Relaxed point defects in SrLa2Se4 (I-42d)

Each is one defect in a periodic cell, named by the atoms that it adds and removes. Nearby atoms may have rearranged, and its site needn't be the most stable one. Unless it was free, the lattice is the bulk crystal's, which may come from another functional.

Se in place of one Sr atom (La16Se33Sr7, charge -1, atomic moments summing to 0.7 μB), loosely relaxed in r2SCAN+rVV10:
56
Lattice="0 9.1276 -9.0992 9.1276 0 -9.0992 -9.1276 0 -9.0992" pbc="T T T"
Se -0.699 7.491 -24.443
La -1.187 6.819 -21.591
Se 1.579 8.435 -21.013
Sr 4.529 9.114 -20.57
Sr -4.547 9.104 -20.508
Se -3.875 6.141 -19.97
La 2.304 5.756 -19.352
La -2.166 3.318 -19.295
Se 0.873 3.141 -18.77
Se -0.681 6.169 -18.683
Sr 0.015 9.116 -18.198
Se -1.016 0.999 -17.721
Se -6.12 8.441 -17.732
Se 3.015 8.457 -17.707
La -3.409 6.861 -17.089
La 5.81 6.681 -17.042
Se -3.01 3.862 -16.441
Se 3.004 5.24 -16.43
Se -6.181 5.274 -16.433
Sr 0.009 4.575 -15.93
Se 0.808 1.616 -15.406
Se -0.682 7.523 -15.389
La -6.883 7.942 -14.872
La -2.248 1.13 -14.823
La 2.304 7.934 -14.786
Se -5.224 1.577 -14.193
Se 3.819 1.59 -14.201
Se -3.89 7.54 -14.18
Se 5.257 7.509 -14.161
Sr -4.536 4.561 -13.659
Sr 4.566 4.539 -13.618
Se -1.559 3.886 -13.152
Se 7.547 3.862 -13.13
Se -7.507 5.228 -13.143
Se 1.606 5.246 -13.125
La -7.923 2.245 -12.478
La 1.191 2.3 -12.458
La -1.146 6.887 -12.426
Se -1.569 0.693 -11.911
Se 1.608 8.442 -11.924
Se -5.156 2.955 -10.924
Se 3.909 2.963 -10.856
Se -3.866 6.166 -10.875
La -2.24 3.384 -10.249
La 2.24 5.868 -10.215
Se 0.706 2.954 -9.587
Se -0.704 6.097 -9.563
Se 5.785 0.455 -8.553
Se -2.929 0.674 -8.62
La -5.747 2.243 -8.057
La 3.321 2.356 -7.961
Se -2.968 3.785 -7.3
Sr -0.009 4.555 -6.794
Se 0.687 1.583 -6.305
La -2.28 1.153 -5.696
Se -1.632 0.69 -2.808

Se in place of one Sr atom (La16Se33Sr7, charge -3, atomic moments summing to 0.6 μB), loosely relaxed in r2SCAN+rVV10:
56
Lattice="0 9.1276 -9.0992 9.1276 0 -9.0992 -9.1276 0 -9.0992" pbc="T T T"
Se -0.684 7.483 -24.456
La -1.226 6.8 -21.573
Se 1.572 8.46 -21.032
Sr -4.566 9.088 -20.499
Sr 4.521 9.102 -20.543
Se -3.911 6.127 -19.991
La 2.301 5.923 -19.327
Se 0.483 1.03 -18.741
Se -0.731 6.375 -18.696
Se 0.683 3.65 -18.581
Se -6.039 8.292 -17.702
Se 2.935 8.469 -17.73
La 2.971 2.134 -17.218
La -3.359 6.812 -17.109
La 5.861 6.821 -17.068
Se -2.924 3.834 -16.445
Se -6.152 5.175 -16.421
Se 3.035 5.256 -16.424
Sr 0 4.63 -15.796
Se -0.701 7.543 -15.358
Se 0.611 1.642 -15.298
La -6.882 7.926 -14.861
La -2.269 1.109 -14.843
La 2.313 7.897 -14.849
Se 3.82 1.572 -14.257
Se -5.223 1.558 -14.162
Se -3.931 7.474 -14.204
Se 5.261 7.494 -14.171
Sr 4.584 4.502 -13.653
Sr -4.588 4.527 -13.648
Se -1.625 3.886 -13.1
Se -7.532 5.223 -13.097
Se 1.623 5.183 -13.129
Se 7.537 3.81 -13.039
La 1.185 2.283 -12.476
La -1.153 6.842 -12.424
La -7.986 2.167 -12.295
Se 1.661 8.307 -12.043
Se -1.602 0.686 -11.905
Se -5.253 2.94 -10.857
Se 3.926 2.926 -10.866
Se -3.868 6.158 -10.862
La -2.292 3.373 -10.192
La 2.257 5.792 -10.205
La 7.004 2.981 -10.14
Se 0.709 2.971 -9.579
Se -0.685 6.104 -9.563
Sr -0.011 0.073 -9.071
Se 6.059 0.606 -8.578
Se -2.976 0.673 -8.633
La 3.413 2.251 -7.97
Se -2.917 3.878 -7.296
Sr 0.024 4.528 -6.753
Se 0.704 1.583 -6.242
La -2.333 1.18 -5.766
Se -1.752 0.571 -2.97

Se in place of one La atom (La15Se33Sr8, charge +1), loosely relaxed in r2SCAN+rVV10:
56
Lattice="0 9.1276 -9.0992 9.1276 0 -9.0992 -9.1276 0 -9.0992" pbc="T T T"
Se -0.594 7.897 -24.457
La -1.151 6.876 -21.555
Se 1.666 8.45 -20.989
Sr 4.62 9.039 -20.381
Se -3.845 6.129 -19.981
La 2.3 5.581 -19.457
Se 0.62 2.981 -18.694
Se -0.657 6.139 -18.709
Sr 0.062 9.069 -18.187
Se -6.1 8.292 -17.707
Se 3.005 8.054 -17.579
La -3.368 6.877 -17.084
La 5.849 6.853 -17.095
Se 2.939 5.355 -16.51
Se -2.98 3.862 -16.424
Se -6.104 5.147 -16.415
Se 2.691 2.739 -16.338
Sr -0.041 4.563 -15.926
Se 0.632 1.168 -15.502
Se -0.655 7.506 -15.383
La -6.692 7.855 -14.84
La -2.448 1.239 -14.73
La 2.272 7.978 -14.655
Se 3.726 1.755 -14.355
Se -5.315 1.566 -14.167
Se 5.305 7.546 -14.177
Se -3.836 7.643 -14.118
Sr -4.545 4.558 -13.649
Sr 4.629 4.619 -13.629
Se 1.621 5.214 -13.151
Se -7.562 5.281 -13.236
Se -1.576 3.848 -13.125
Se 7.58 3.897 -13.141
La -7.958 2.296 -12.5
La -1.153 6.828 -12.479
La 1.112 2.265 -12.436
Se -1.593 0.684 -11.885
Se 1.575 8.441 -11.85
Sr -4.599 0.041 -11.221
Se -5.318 2.992 -10.969
Se 3.874 2.879 -10.931
Se -3.837 6.113 -10.864
La 6.837 3.382 -10.262
La -2.417 3.317 -10.164
La 2.322 5.739 -10.213
Se 0.684 2.96 -9.59
Se -0.646 6.158 -9.555
Se -2.854 0.644 -8.599
Se 6.145 0.684 -8.595
La 3.381 2.265 -7.985
Se -2.903 3.979 -7.274
Sr 0.043 4.556 -6.837
Se 0.706 1.568 -6.336
La -2.269 1.242 -5.779
Se -1.604 0.701 -2.84
Sr 0.086 0.007 -0.125

Se in place of one La atom (La15Se33Sr8, charge +3), loosely relaxed in r2SCAN+rVV10:
56
Lattice="0 9.1276 -9.0992 9.1276 0 -9.0992 -9.1276 0 -9.0992" pbc="T T T"
Se -0.642 7.563 -24.517
La 2.314 8.126 -23.784
La -1.157 6.814 -21.686
Se 1.625 8.401 -20.841
Sr 4.627 9.119 -20.553
Sr -4.456 9.069 -20.473
Se -3.81 6.139 -19.928
La 2.422 5.708 -19.582
Se -0.576 5.741 -18.785
Se 0.591 3.442 -18.607
Sr 0.054 9.09 -18.169
Se -6.158 8.457 -17.615
Se 3.025 7.953 -17.546
La 5.907 6.795 -17.044
La -3.317 6.875 -17.028
Se 2.968 5.759 -16.583
Se -6.123 5.557 -16.548
Se -2.987 3.885 -16.428
Sr -0.018 4.566 -15.779
Se 0.622 1.602 -15.424
Se -0.621 7.542 -15.44
La -2.3 1.162 -14.748
La 2.279 8.077 -14.56
Se -3.828 7.593 -14.155
Se 3.811 1.595 -14.062
Se -5.25 1.685 -14.056
Se 5.274 7.554 -14.144
Sr -4.468 4.653 -13.753
Sr 4.597 4.534 -13.689
Se -7.481 5.221 -13.257
Se 1.642 5.263 -13.224
Se -1.585 3.848 -13.078
Se 7.549 3.863 -13.139
La 1.19 2.268 -12.509
La -1.164 6.85 -12.524
Se -1.51 0.641 -11.88
Se 1.593 8.501 -11.755
Se -3.815 6.037 -10.905
Se 3.793 2.966 -10.823
Se -5.424 2.755 -10.661
La 2.261 5.721 -10.354
La 6.663 3.32 -10.289
La -2.265 3.298 -10.143
Se 0.707 2.974 -9.56
Se -0.64 6.168 -9.627
Sr 9.038 0.025 -9.07
Se -2.849 0.592 -8.639
Se 5.97 0.701 -8.583
Se -6.474 1.832 -8.63
La 3.381 2.466 -7.868
Se -2.973 3.918 -7.314
Sr 0.016 4.593 -6.856
Se 0.726 1.594 -6.325
La -2.415 1.239 -5.753
La 1.092 2.3 -3.458
Se -1.562 0.714 -2.768

Se in place of one La atom (La15Se33Sr8, charge -1), relaxed in r2SCAN+rVV10:
56
Lattice="0 9.1276 -9.0992 9.1276 0 -9.0992 -9.1276 0 -9.0992" pbc="T T T"
Se -0.661 7.536 -24.497
La 2.288 8.078 -23.801
La -1.184 6.832 -21.618
Se 1.583 8.402 -20.925
Sr -4.515 9.082 -20.491
Sr 4.568 9.111 -20.472
Se -3.906 6.149 -19.971
La 2.243 5.688 -19.265
Se 0.445 3.083 -18.852
Se -0.703 6.204 -18.71
Sr 0.117 9.121 -18.21
Sr 0.095 0.132 -18.142
Se 3.038 8.509 -17.677
Se -5.998 8.536 -17.587
La 5.757 6.83 -17.07
La -3.251 6.884 -17.067
Se -6.139 5.49 -16.526
Se -2.986 3.891 -16.424
Se 3.018 5.331 -16.431
Sr 0.087 4.491 -15.967
Se -0.627 7.486 -15.398
Se 0.557 1.564 -15.313
La -2.319 1.169 -14.759
La 2.293 7.943 -14.8
Se -3.845 7.571 -14.168
Se 5.255 7.553 -14.151
Se 3.793 1.561 -14.078
Se -5.271 1.694 -14.048
Sr 4.511 4.513 -13.804
Sr -4.542 4.659 -13.761
Se 7.491 3.901 -13.174
Se 1.562 5.225 -13.174
Se -1.651 3.88 -13.08
Se -7.485 5.211 -13.122
La 1.143 2.264 -12.514
La -1.18 6.851 -12.517
Se -1.572 0.67 -11.889
Se 1.62 8.446 -11.857
Se 3.807 2.956 -10.853
Se -3.938 6.036 -10.873
Se -5.398 2.735 -10.556
La 6.748 3.427 -10.284
La 2.248 5.685 -10.333
La -2.289 3.324 -10.15
Se 0.683 3.02 -9.586
Se -0.655 6.241 -9.622
Se -2.73 0.584 -8.641
Se 6.181 0.697 -8.599
Se -5.862 1.831 -8.373
La 3.402 2.302 -7.931
Se -2.857 3.938 -7.335
Sr 0.056 4.613 -6.823
Se 0.675 1.6 -6.324
La -2.393 1.234 -5.766
La 1.06 2.277 -3.411
Se -1.623 0.682 -2.846

Se in place of one La atom (La15Se33Sr8, charge -3), loosely relaxed in r2SCAN+rVV10:
56
Lattice="0 9.1276 -9.0992 9.1276 0 -9.0992 -9.1276 0 -9.0992" pbc="T T T"
Se -0.672 7.539 -24.48
La 2.317 8.122 -23.93
La -1.118 6.827 -21.581
Se 1.563 8.429 -20.983
Sr 4.51 9.116 -20.482
Sr -4.576 8.984 -20.375
Se -3.851 6.073 -19.951
La 2.358 5.5 -19.204
Se 0.554 2.948 -18.813
Se -0.648 6.127 -18.678
Sr 0.041 9.088 -18.219
Se -6.109 8.317 -17.721
Se 2.986 8.483 -17.703
La -3.352 6.837 -17.06
La 5.74 6.828 -17.001
Se -2.929 3.865 -16.401
Se -6.115 5.195 -16.403
Se 2.99 5.479 -16.222
Sr 0.1 4.506 -15.907
Se -0.678 7.467 -15.373
Se 0.585 1.581 -15.339
La 2.266 7.986 -14.774
La -2.298 1.153 -14.746
Se -5.293 1.591 -14.192
Se -3.891 7.539 -14.178
Se 3.803 1.584 -14.071
Se 5.266 7.553 -14.09
Sr 4.507 4.525 -13.693
Sr -4.579 4.605 -13.724
Se -1.659 3.862 -13.055
Se 7.499 3.882 -13.087
Se 1.557 5.232 -13.057
Se -7.543 5.26 -13.108
La 1.124 2.265 -12.482
La -1.182 6.816 -12.479
Se -1.627 0.647 -11.855
Se 1.548 8.449 -11.884
Se -5.333 2.721 -11.342
Se -3.893 6.145 -10.877
Se 3.836 2.961 -10.826
La 6.81 3.372 -10.222
La 2.27 5.729 -10.178
La -2.471 3.34 -10.089
Se 0.629 2.988 -9.577
Se -0.687 6.194 -9.573
Sr -9.02 0.039 -9.054
Se -5.243 3.205 -9.037
Se -2.849 0.577 -8.594
Se 6.188 0.657 -8.582
La 3.367 2.264 -7.969
Se -2.769 3.985 -7.157
Sr 0.089 4.6 -6.773
Se 0.6 1.564 -6.338
La -2.444 1.212 -5.739
La 1.003 2.259 -3.458
Se -1.663 0.651 -2.826

Se in place of one La atom (La15Se33Sr8, charge -5), loosely relaxed in r2SCAN+rVV10:
56
Lattice="0 9.1276 -9.0992 9.1276 0 -9.0992 -9.1276 0 -9.0992" pbc="T T T"
Se -0.597 7.603 -24.526
La 2.531 8.606 -24.123
La -1.125 6.826 -21.664
Se 1.574 8.315 -20.989
Sr 4.544 9.095 -20.223
Se -3.834 6.142 -20.046
La 2.308 5.541 -19.348
Se 0.583 2.952 -18.777
Se -0.655 6.114 -18.743
Sr 0.128 9.057 -18.249
Se -6.112 8.182 -17.926
Se 3.023 8.53 -17.657
La -3.338 6.837 -17.132
La 5.803 6.872 -17.047
Se 3.027 5.427 -16.462
Se -2.908 3.896 -16.391
Se -6.132 5.225 -16.376
Sr 0.139 4.528 -15.978
Se -0.637 7.437 -15.446
Se 0.503 1.693 -15.265
La -2.317 1.176 -14.761
La 2.284 7.946 -14.828
Se -3.885 7.549 -14.211
Se -5.282 1.562 -14.145
Se 5.262 7.518 -14.148
Sr 4.432 4.434 -13.971
Sr -4.637 4.596 -13.658
Se 3.726 1.567 -13.331
Se 7.422 3.891 -13.179
Se -1.687 3.922 -13.051
Se -7.612 5.155 -13.117
Se 1.582 5.198 -13.135
La -1.186 6.887 -12.553
La 1.087 2.23 -12.398
Se 1.55 8.434 -11.959
Se -1.61 0.648 -11.924
Sr -4.614 0.019 -11.313
Se -5.326 2.972 -10.993
Se -3.893 6.155 -10.847
Se 3.874 3.062 -10.583
La 6.821 3.429 -10.256
La -2.475 3.313 -10.185
La 2.31 5.67 -10.231
Se -0.649 6.225 -9.674
Se 0.577 2.99 -9.554
Sr -9.011 0.037 -9.111
Se -2.7 0.478 -8.772
Se 6.245 0.706 -8.571
La 3.335 2.325 -7.862
Se -2.747 4.086 -7.382
Se -5.271 1.821 -7.25
Sr 0.092 4.623 -6.779
Se 0.58 1.562 -6.321
La -2.79 1.313 -5.9
La 1.048 2.247 -3.448
Se -1.692 0.689 -2.868

Se in place of one La atom (La15Se33Sr8, charge +2, atomic moments summing to 0.6 μB), loosely relaxed in r2SCAN+rVV10:
56
Lattice="0 9.1276 -9.0992 9.1276 0 -9.0992 -9.1276 0 -9.0992" pbc="T T T"
Se -0.58 7.905 -24.446
La -1.162 6.866 -21.545
Se 1.654 8.457 -20.917
Sr 4.639 9.041 -20.372
Se -3.848 6.124 -19.976
La 2.304 5.565 -19.455
Se 0.626 2.964 -18.681
Se -0.647 6.128 -18.708
Sr 0.03 9.077 -18.171
Se -6.105 8.082 -17.612
Se 3.002 8.078 -17.577
La 5.837 6.848 -17.092
La -3.293 6.865 -17.075
Se -6.095 5.381 -16.498
Se 2.948 5.355 -16.518
Se -3.031 3.856 -16.419
Se 2.687 2.738 -16.349
Sr -0.05 4.556 -15.942
Se 0.628 1.145 -15.506
Se -0.644 7.517 -15.382
La -2.452 1.241 -14.729
La -6.703 7.913 -14.665
La 2.274 7.985 -14.661
Se 3.723 1.765 -14.35
Se -5.322 1.586 -14.183
Se 5.309 7.558 -14.171
Se -3.823 7.648 -14.111
Sr -4.528 4.571 -13.624
Sr 4.644 4.622 -13.646
Se -7.541 5.282 -13.25
Se 1.604 5.201 -13.216
Se -1.574 3.845 -13.13
Se 7.593 3.898 -13.143
La -7.949 2.297 -12.494
La -1.168 6.831 -12.485
La 1.098 2.262 -12.44
Se -1.583 0.686 -11.882
Se 1.608 8.432 -11.817
Sr -4.561 0.024 -11.285
Se -5.316 2.969 -10.966
Se 3.875 2.879 -10.934
Se -3.841 6.106 -10.857
La 2.293 5.659 -10.352
La 6.844 3.385 -10.266
La -2.425 3.324 -10.166
Se 0.694 2.966 -9.585
Se -0.64 6.151 -9.574
Sr 0.04 9.124 -9.227
Se -2.933 0.637 -8.601
Se 6.135 0.689 -8.594
La 3.38 2.245 -7.997
Se -2.892 3.983 -7.274
Sr 0.046 4.587 -6.851
Se 0.71 1.59 -6.343
La -2.268 1.249 -5.779
Se -1.589 0.705 -2.842

Se in place of one La atom (La15Se33Sr8, charge +4, atomic moments summing to 0.6 μB), loosely relaxed in r2SCAN+rVV10:
56
Lattice="0 9.1276 -9.0992 9.1276 0 -9.0992 -9.1276 0 -9.0992" pbc="T T T"
Se -0.652 7.618 -24.515
La 2.293 8.053 -23.776
La -1.157 6.814 -21.676
Se 1.616 8.398 -20.84
Sr -4.462 9.055 -20.472
Sr 4.622 9.063 -20.508
Se -3.808 6.124 -19.923
La 2.42 5.704 -19.577
Se -0.576 5.712 -18.78
Se 0.594 3.43 -18.603
Sr 0.052 9.084 -18.158
Se -6.154 8.431 -17.616
Se 3.022 7.957 -17.545
La 5.906 6.8 -17.051
La -3.315 6.875 -17.023
Se 2.978 5.765 -16.58
Se -6.113 5.54 -16.549
Se -2.972 3.877 -16.426
Sr -0.002 4.561 -15.772
Se 0.786 1.554 -15.369
Se -0.624 7.535 -15.442
La -2.309 1.174 -14.733
La 2.276 8.084 -14.558
Se -3.846 7.66 -14.152
Se -5.242 1.696 -14.075
Se 3.637 1.685 -14.106
Se 5.283 7.578 -14.148
Sr -4.463 4.675 -13.766
Sr 4.595 4.603 -13.691
Se -7.488 5.22 -13.261
Se 1.624 5.267 -13.215
Se -1.592 3.836 -13.083
Se 7.543 3.862 -13.148
La -1.163 6.846 -12.525
La 1.131 2.285 -12.429
Se -1.524 0.643 -11.866
Se 1.581 8.5 -11.752
Se 3.796 2.908 -10.897
Se -3.814 6.019 -10.909
Se -5.417 2.749 -10.695
La 2.263 5.729 -10.358
La 6.661 3.308 -10.299
La -2.273 3.301 -10.125
Se -0.637 6.173 -9.624
Se 0.718 2.985 -9.521
Sr 9.053 0.023 -9.097
Se -6.424 1.807 -8.687
Se -2.848 0.599 -8.631
Se 5.992 0.702 -8.578
La 3.403 2.462 -7.879
Se -2.984 3.922 -7.298
Sr 0.008 4.611 -6.852
Se 0.729 1.595 -6.328
La -2.357 1.254 -5.781
La 1.09 2.299 -3.463
Se -1.583 0.714 -2.79

Se in place of one La atom (La15Se33Sr8, charge -2, atomic moments summing to 0.6 μB), loosely relaxed in r2SCAN+rVV10:
56
Lattice="0 9.1276 -9.0992 9.1276 0 -9.0992 -9.1276 0 -9.0992" pbc="T T T"
Se -0.683 7.523 -24.493
La 2.314 8.104 -23.932
La -1.133 6.818 -21.597
Se 1.57 8.407 -20.97
Sr 4.522 9.117 -20.482
Sr -4.56 8.956 -20.382
Se -3.844 6.054 -19.961
La 2.328 5.593 -19.212
Se 0.617 2.977 -18.808
Se -0.668 6.13 -18.685
Sr 0.039 9.083 -18.211
Se -6.095 8.312 -17.719
Se 2.992 8.498 -17.692
La -3.361 6.841 -17.067
La 5.72 6.88 -17.021
Se -2.938 3.868 -16.412
Se -6.148 5.193 -16.384
Se 2.967 5.498 -16.23
Sr 0.089 4.508 -15.905
Se -0.684 7.475 -15.375
Se 0.585 1.574 -15.342
La 2.258 7.993 -14.757
La -2.293 1.154 -14.744
Se -3.889 7.533 -14.169
Se -5.292 1.609 -14.14
Se 3.81 1.574 -14.071
Se 5.259 7.553 -14.101
Sr 4.475 4.529 -13.68
Sr -4.581 4.614 -13.71
Se 7.477 3.868 -13.18
Se -1.651 3.861 -13.07
Se -7.551 5.248 -13.103
Se 1.539 5.235 -13.049
La 1.152 2.247 -12.497
La -1.184 6.827 -12.476
Se -1.605 0.644 -11.86
Se 1.555 8.451 -11.869
Se -5.231 2.71 -11.271
Se -3.898 6.12 -10.856
Se 3.847 2.957 -10.818
La -2.349 3.313 -10.161
La 6.825 3.38 -10.234
La 2.276 5.729 -10.17
Se 0.641 2.977 -9.585
Se -0.696 6.177 -9.571
Sr -9.008 0.044 -9.051
Se -5.32 3.223 -8.944
Se -2.849 0.606 -8.606
Se 6.194 0.678 -8.587
La 3.384 2.281 -7.951
Se -2.929 3.932 -7.216
Sr 0.043 4.579 -6.814
Se 0.607 1.57 -6.338
La -2.438 1.16 -5.72
La 1.048 2.267 -3.466
Se -1.636 0.671 -2.802

Se in place of one La atom (La15Se33Sr8, charge -4, atomic moments summing to 0.6 μB), relaxed in r2SCAN+rVV10:
56
Lattice="0 9.1276 -9.0992 9.1276 0 -9.0992 -9.1276 0 -9.0992" pbc="T T T"
Se -0.624 7.582 -24.531
La 2.452 8.397 -24.058
La -1.123 6.847 -21.649
Se 1.58 8.374 -20.999
Sr 4.534 9.113 -20.336
Se -3.847 6.144 -20.034
La 2.314 5.561 -19.307
Se 0.584 2.968 -18.774
Se -0.664 6.14 -18.733
Sr 0.111 9.077 -18.257
Se -6.141 8.167 -17.925
Se 3.018 8.508 -17.689
La -3.372 6.856 -17.119
La 5.782 6.861 -17.05
Se -2.928 3.909 -16.412
Se -6.134 5.216 -16.387
Se 3.03 5.383 -16.412
Sr 0.117 4.532 -15.971
Se -0.675 7.477 -15.441
Se 0.522 1.656 -15.304
La -2.32 1.185 -14.782
La 2.276 7.954 -14.838
Se -5.292 1.578 -14.159
Se -3.883 7.54 -14.162
Se 5.268 7.568 -14.154
Sr 4.506 4.581 -13.806
Sr -4.629 4.578 -13.644
Se 3.723 1.689 -13.544
Se 7.466 3.897 -13.163
Se -1.672 3.915 -13.077
Se -7.587 5.208 -13.111
Se 1.564 5.228 -13.141
La -1.181 6.876 -12.534
La 1.061 2.27 -12.439
Se 1.547 8.447 -11.965
Se -1.611 0.664 -11.933
Sr -4.619 0.029 -11.321
Se -5.315 2.973 -10.945
Se -3.897 6.164 -10.842
Se 3.866 3.022 -10.69
La 6.828 3.423 -10.257
La -2.438 3.341 -10.184
La 2.284 5.668 -10.24
Se 0.604 2.991 -9.563
Se -0.669 6.209 -9.649
Sr -9.019 0.042 -9.11
Se -2.725 0.546 -8.773
Se 6.219 0.703 -8.599
La 3.361 2.313 -7.903
Se -2.805 4.031 -7.344
Se -5.253 1.527 -7.107
Sr 0.068 4.61 -6.789
Se 0.594 1.569 -6.321
La -2.605 1.239 -5.853
La 1.087 2.275 -3.436
Se -1.673 0.695 -2.868

Sr in place of one Se atom (La16Se31Sr9, charge +2, atomic moments summing to 0.9 μB), loosely relaxed in r2SCAN+rVV10:
56
Lattice="0 9.1276 -9.0992 9.1276 0 -9.0992 -9.1276 0 -9.0992" pbc="T T T"
Se -0.521 7.858 -24.488
La -1.16 6.885 -21.59
Se 1.581 8.414 -20.958
Sr -4.595 9.118 -20.448
Se -3.9 6.176 -19.929
La -2.292 3.392 -19.29
La 2.303 5.77 -19.318
Se -0.682 6.129 -18.694
Se 0.679 2.857 -18.489
Sr 0.025 9.112 -18.179
Se 3.006 8.45 -17.682
Se -6.299 8.555 -17.574
La -3.373 6.862 -17.065
La 5.72 6.861 -17.065
Se -2.966 3.889 -16.391
Se -6.112 5.24 -16.43
Se 2.989 5.253 -16.424
Sr 0.909 1.337 -15.945
Sr -0.042 4.762 -15.887
Se -0.689 7.616 -15.414
La 2.305 7.962 -14.785
La -2.476 1.218 -14.652
La -6.656 7.65 -14.648
Se 3.439 1.589 -14.305
Se -5.341 1.574 -14.149
Se 5.286 7.523 -14.142
Se -3.796 7.565 -14.119
Sr 4.527 4.531 -13.652
Sr -4.54 4.539 -13.64
Se -1.612 3.885 -13.12
Se 7.53 3.905 -13.092
Se -7.553 5.203 -13.113
Se 1.565 5.231 -13.137
La -1.191 6.806 -12.539
La 1.076 2.314 -12.344
Se 1.592 8.411 -11.911
Se -1.603 0.69 -11.835
Sr 4.548 0.009 -11.346
Se -5.291 3.013 -11.029
Se 3.878 2.967 -10.883
Se -3.886 6.177 -10.859
La -2.325 3.389 -10.217
La 2.288 5.735 -10.23
Se -0.718 6.069 -9.603
Se 0.687 2.991 -9.518
Sr -0.125 8.938 -9.502
Se -2.918 0.659 -8.599
Se 6.222 0.71 -8.545
La -5.33 2.433 -8.175
La 3.377 2.283 -7.98
Se -2.869 3.94 -7.253
Sr 0.025 4.622 -6.79
Se 0.66 1.623 -6.289
La -2.292 1.23 -5.705
La 1.13 2.274 -3.398
Se -1.639 0.708 -2.843

Sr in place of one Se atom (La16Se31Sr9, charge +4), loosely relaxed in r2SCAN+rVV10:
56
Lattice="0 9.1276 -9.0992 9.1276 0 -9.0992 -9.1276 0 -9.0992" pbc="T T T"
Se -0.547 7.887 -24.472
La -1.151 6.867 -21.582
Se 1.605 8.414 -20.946
Sr -4.602 9.102 -20.416
Sr 4.588 9.107 -20.424
Se -3.891 6.166 -19.922
La -2.278 3.386 -19.296
La 2.332 5.793 -19.342
Se -0.67 6.12 -18.713
Se 0.694 2.835 -18.42
Sr 0.038 9.091 -18.178
Se 3.04 8.445 -17.687
Se -6.357 8.613 -17.536
La 5.719 6.84 -17.077
La -3.369 6.858 -17.059
Se 3.018 5.244 -16.453
Se -2.923 3.862 -16.381
Se -6.08 5.252 -16.431
Sr 0.002 4.891 -15.957
Sr 0.565 1.451 -15.835
Se -0.693 7.664 -15.417
La 2.319 7.957 -14.787
La -6.678 7.669 -14.667
La -2.683 1.146 -14.631
Se 3.178 1.653 -14.379
Se -5.407 1.593 -14.104
Se 5.273 7.494 -14.135
Se -3.805 7.652 -14.129
Sr 4.519 4.527 -13.653
Sr -4.507 4.571 -13.661
Se -1.463 3.74 -13.274
Se 7.527 3.9 -13.119
Se -7.536 5.198 -13.117
Se 1.569 5.221 -13.132
La -1.156 6.802 -12.559
La -8.013 2.281 -12.465
La 1.158 2.296 -12.197
Se -1.576 0.694 -11.856
Se 1.594 8.405 -11.919
Se -5.248 3.016 -10.977
Se 3.902 2.946 -10.892
Se -3.823 6.134 -10.908
La -2.244 3.392 -10.281
La 2.3 5.75 -10.231
Se -0.709 6.044 -9.608
Se 0.705 3 -9.459
Sr -0.11 8.912 -9.503
Se -2.937 0.681 -8.624
Se 6.253 0.7 -8.521
La -5.386 2.381 -8.153
La 3.384 2.289 -7.987
Se -2.899 3.889 -7.313
Sr 0.027 4.636 -6.779
Se 0.683 1.634 -6.287
La -2.212 1.239 -5.715
Se -1.617 0.703 -2.846

Sr in place of one Se atom (La16Se31Sr9, charge +3, atomic moments summing to 0.4 μB), loosely relaxed in r2SCAN+rVV10:
56
Lattice="0 9.1276 -9.0992 9.1276 0 -9.0992 -9.1276 0 -9.0992" pbc="T T T"
Se -0.539 7.825 -24.484
La -1.168 6.881 -21.58
Se 1.584 8.422 -20.966
Sr -4.595 9.116 -20.444
Se -3.898 6.175 -19.927
La -2.291 3.395 -19.293
La 2.3 5.791 -19.326
Se -0.683 6.12 -18.691
Se 0.691 2.842 -18.459
Sr 0.025 9.107 -18.185
Se 3.011 8.447 -17.685
Se -6.315 8.578 -17.552
La -3.371 6.86 -17.06
La 5.716 6.869 -17.06
Se -2.968 3.891 -16.389
Se -6.112 5.242 -16.437
Se 2.994 5.237 -16.439
Sr 0.829 1.28 -15.941
Sr -0.042 4.758 -15.882
Se -0.688 7.621 -15.417
La 2.314 7.96 -14.787
La -2.503 1.224 -14.641
La -6.665 7.62 -14.644
Se 3.381 1.612 -14.339
Se -5.349 1.592 -14.121
Se 5.283 7.527 -14.138
Se -3.803 7.605 -14.12
Sr 4.523 4.544 -13.645
Sr -4.542 4.556 -13.636
Se -1.61 3.891 -13.136
Se 7.527 3.902 -13.118
Se -7.551 5.192 -13.106
Se 1.559 5.238 -13.144
La -7.992 2.278 -12.483
La -1.19 6.815 -12.543
La 1.076 2.317 -12.354
Se 1.596 8.415 -11.913
Se -1.6 0.7 -11.832
Sr 4.554 0.007 -11.338
Se -5.247 3.018 -10.958
Se 3.881 2.963 -10.891
Se -3.872 6.174 -10.86
La -2.224 3.417 -10.271
La 2.289 5.728 -10.242
Se -0.711 6.062 -9.602
Se 0.705 2.985 -9.518
Sr -0.133 8.925 -9.519
Se -2.941 0.684 -8.61
Se 6.232 0.712 -8.535
La -5.348 2.407 -8.139
La 3.385 2.283 -7.976
Se -2.898 3.911 -7.297
Sr 0.021 4.62 -6.794
Se 0.673 1.627 -6.292
La -2.24 1.224 -5.709
Se -1.633 0.716 -2.846
